Relaxed structures: Fm-3m CaF2(110) on P21/m ZrSe3(001)

1 cell of CaF2(110) on 1 of ZrSe3(001), with [1-10] along [010]; the film is strained by −0.2% and −2.0% in the plane and +1.2% along its normal. The learned potential PET-MAD placed the film on the substrate, for up to three pairs of terminations. DFT then relaxed up to 6 Å on each side of the interface, with the rest of the substrate held and the rest of the film rigid, and the same atoms of each slab alone.

The interface (10 Ca, 20 F, 18 Se and 6 Zr atoms), relaxed in r2SCAN+rVV10:
54
Lattice="3.761 0 0 0 5.4177 0 0 0 60.48" pbc="T T F"
Se 0.933 2.155 7.476
Se 0.942 5.232 7.451
Zr 2.818 0.978 9.096
Se 2.821 3.69 10.083
Se 0.939 0.977 11.079
Zr 0.94 3.688 12.065
Se 2.821 2.49 13.669
Se 2.821 4.844 13.727
Se 0.94 1.056 16.906
Se 0.94 3.41 16.963
Zr 2.821 2.211 18.568
Se 2.821 4.924 19.54
Se 0.94 2.209 20.556
Zr 0.94 4.922 21.529
Se 2.821 3.724 23.133
Se 2.821 0.66 23.191
Se 0.94 2.29 26.37
Se 0.94 4.644 26.427
Zr 2.821 3.445 28.032
Se 2.821 0.733 29.005
Se 0.941 3.44 30.019
Zr 0.94 0.723 30.993
Se 2.818 1.938 32.576
Se 2.824 5.01 32.663
F 0.932 1.127 35.514
F 0.932 3.747 35.511
Ca 2.812 2.444 35.7
Ca 0.932 5.151 37.394
F 2.812 1.092 37.497
F 2.812 3.795 37.497
F 0.932 1.073 39.398
Ca 2.812 2.442 39.432
F 0.932 3.809 39.398
F 2.812 1.1 41.339
F 2.812 3.782 41.339
Ca 0.931 5.15 41.339
F 0.932 1.073 43.28
Ca 2.812 2.441 43.28
F 0.931 3.809 43.28
F 2.812 1.1 45.222
F 2.812 3.782 45.222
Ca 0.931 5.15 45.222
F 0.932 1.073 47.164
Ca 2.812 2.441 47.164
F 0.931 3.809 47.164
F 2.813 1.101 49.115
F 2.813 3.779 49.116
Ca 0.932 5.15 49.084
F 0.934 1.079 51.023
F 0.933 3.802 51.024
Ca 2.813 2.44 51.127
Ca 0.934 5.148 52.822
F 2.815 1.029 53.006
F 2.815 3.849 53.014

The strained slab of Fm-3m CaF2(110) alone (10 Ca and 20 F atoms), relaxed in r2SCAN+rVV10:
30
Lattice="3.761 0 0 0 5.4177 0 0 0 30.72" pbc="T T F"
F 0.934 1.135 6.623
F 0.934 3.743 6.624
Ca 2.815 2.439 6.795
Ca 0.934 5.148 8.496
F 2.814 1.09 8.598
F 2.814 3.788 8.598
F 0.933 1.071 10.502
Ca 2.813 2.44 10.536
F 0.933 3.81 10.502
F 2.812 1.099 12.447
F 2.813 3.781 12.447
Ca 0.932 5.149 12.447
F 0.932 1.073 14.389
Ca 2.812 2.441 14.389
F 0.932 3.808 14.389
F 2.812 1.099 16.331
F 2.813 3.781 16.331
Ca 0.932 5.149 16.331
F 0.932 1.073 18.273
Ca 2.812 2.441 18.273
F 0.932 3.808 18.273
F 2.813 1.1 20.224
F 2.813 3.778 20.224
Ca 0.932 5.149 20.193
F 0.934 1.079 22.132
F 0.934 3.801 22.133
Ca 2.814 2.439 22.235
Ca 0.935 5.147 23.93
F 2.816 1.028 24.115
F 2.815 3.849 24.122
